Relaxed crystal structures

Ba7CoV6O21Cl4 (Cmcm), relaxed in r2SCAN+U:
{"group": "Cmcm", "cell": {"a": 16.756, "b": 10.601, "c": 14.803}, "sites": [["Ba", "4c", 0, 0.1377, 0.25], ["Ba", "8g", 0.1524, 0.6948, 0.25], ["Ba", "16h", 0.1459, 0.3087, 0.0381], ["Co", "4a", 0, 0, 0], ["V", "8f", 0, 0.492, 0.1375], ["V", "16h", 0.1711, 0.0035, 0.1316], ["O", "4c", 0, 0.5565, 0.25], ["O", "8f", 0, 0.3332, 0.1263], ["O", "8g", 0.1464, 0.98, 0.25], ["O", "16h", 0.085, 0.4552, 0.5914], ["O", "16h", 0.0885, 0.0737, 0.0852], ["O", "16h", 0.1942, 0.1378, 0.588], ["O", "16h", 0.2468, 0.1037, 0.1171], ["Cl", "8f", 0, 0.183, 0.6105], ["Cl", "8g", 0.1647, 0.3265, 0.25]]}

Ba5V3O12Cl (P63/m), relaxed in r2SCAN+U:
{"group": "P6_3/m", "cell": {"a": 10.586, "c": 7.754}, "sites": [["Ba", "4f", "1/3", "2/3", 0.0014], ["Ba", "6h", 0.247, 0.9901, 0.25], ["V", "6h", 0.4058, 0.3707, 0.25], ["O", "6h", 0.3278, 0.4796, 0.25], ["O", "6h", 0.5933, 0.4694, 0.25], ["O", "12i", 0.3558, 0.2594, 0.0741], ["Cl", "2b", 0, 0, 0]]}

Ba3V2O8 (R-3m), relaxed in r2SCAN+U:
{"group": "R-3m", "cell": {"a": 5.793, "c": 21.339}, "sites": [["Ba", "3a", 0, 0, 0], ["Ba", "6c", 0, 0, 0.205], ["V", "6c", 0, 0, 0.4071], ["O", "6c", 0, 0, 0.3275], ["O", "18h", 0.161, 0.839, 0.5657]]}

Li3VO4 (Pmn21), relaxed in r2SCAN+U:
{"group": "Pmn2_1", "cell": {"a": 6.287, "b": 5.413, "c": 4.924}, "sites": [["Li", "4b", 0.2475, 0.3323, 0.987], ["Li", "2a", 0.5, 0.8322, 0.9867], ["V", "2a", 0, 0.8304, -0.0042], ["O", "4b", 0.2248, 0.6802, 0.8861], ["O", "2a", 0, 0.1315, 0.8877], ["O", "2a", 0.5, 0.1725, 0.8432]]}

Li3VO4 (I-42m), relaxed in r2SCAN+U:
{"group": "I-42m", "cell": {"a": 4.417, "c": 8.603}, "sites": [["V", "2a", 0, 0, 0], ["Li", "2b", 0, 0, 0.5], ["Li", "4d", 0, 0.5, 0.25], ["O", "8i", 0.2242, 0.2242, 0.115]]}

Rb2LiVO4 (F-43m), relaxed in r2SCAN+U:
{"group": "F-43m", "cell": {"a": 8.209}, "sites": [["V", "4a", 0, 0, 0], ["Li", "4c", 0.25, 0.25, 0.25], ["Rb", "4b", 0.5, 0.5, 0.5], ["Rb", "4d", 0.75, 0.75, 0.75], ["O", "16e", 0.1198, 0.1198, 0.1198]]}

Na3Sc2V3O12 (Ia-3d), relaxed in r2SCAN+U:
{"group": "Ia-3d", "cell": {"a": 12.574}, "sites": [["Na", "24c", 0.125, 0, 0.25], ["Sc", "16a", 0, 0, 0], ["V", "24d", 0.375, 0, 0.25], ["O", "96h", 0.9591, 0.0487, 0.1542]]}

Na3VO4 (I-42m), relaxed in r2SCAN+U:
{"group": "I-42m", "cell": {"a": 4.988, "c": 9.471}, "sites": [["V", "2a", 0, 0, 0], ["Na", "2b", 0, 0, 0.5], ["Na", "4d", 0, 0.5, 0.25], ["O", "8i", 0.1995, 0.1995, 0.1041]]}

LiBeVO4 (I-4), relaxed in r2SCAN+U:
{"group": "I-4", "cell": {"a": 4.494, "c": 7.626}, "sites": [["V", "2a", 0, 0, 0], ["Li", "2b", 0, 0, 0.5], ["Be", "2c", 0, 0.5, 0.25], ["O", "8g", 0.1739, 0.2663, 0.1237]]}

Ca2VO4Cl (Pbcm), relaxed in r2SCAN:
{"group": "Pbcm", "cell": {"a": 6.291, "b": 7.13, "c": 11.036}, "sites": [["Ca", "4c", 0.6207, 0.25, 0], ["Ca", "4d", 0.1397, 0.472, 0.25], ["V", "4c", 0.1258, 0.25, 0], ["Cl", "4d", 0.4855, 0.1921, 0.25], ["O", "8e", 0.964, 0.2311, 0.124], ["O", "8e", 0.2893, 0.4349, 0.0286]]}

Na3Al2V3O12 (Ia-3d), relaxed in r2SCAN+U:
{"group": "Ia-3d", "cell": {"a": 12.099}, "sites": [["Na", "24c", 0.125, 0, 0.25], ["Al", "16a", 0, 0, 0], ["V", "24d", 0.375, 0, 0.25], ["O", "96h", 0.9623, 0.0436, 0.147]]}

Li5BeVSiO8 (P-42m), relaxed in r2SCAN:
{"group": "P-42m", "cell": {"a": 4.11, "c": 8.862}, "sites": [["Li", "1a", 0, 0, 0], ["Li", "4m", 0, 0.5, 0.2593], ["Be", "1b", 0.5, 0.5, 0.5], ["V", "1d", 0.5, 0.5, 0], ["Si", "1c", 0, 0, 0.5], ["O", "4n", 0.243, 0.243, 0.4021], ["O", "4n", 0.2676, 0.2676, 0.882]]}

Li4Be3V3O12Cl (P-43n), relaxed in r2SCAN+U:
{"group": "P-43n", "cell": {"a": 8.304}, "sites": [["Li", "8e", 0.1713, 0.1713, 0.1713], ["Be", "6d", 0.25, 0, 0.5], ["V", "6c", 0.25, 0.5, 0], ["O", "24i", 0.1407, 0.1332, 0.4055], ["Cl", "2a", 0, 0, 0]]}

Li4Be3V3O12Cl (P-43n), relaxed in r2SCANh:
{"group": "P-43n", "cell": {"a": 8.288}, "sites": [["Li", "8e", 0.1721, 0.1721, 0.1721], ["Be", "6d", 0.25, 0, 0.5], ["V", "6c", 0.25, 0.5, 0], ["O", "24i", 0.1405, 0.1337, 0.4061], ["Cl", "2a", 0, 0, 0]]}
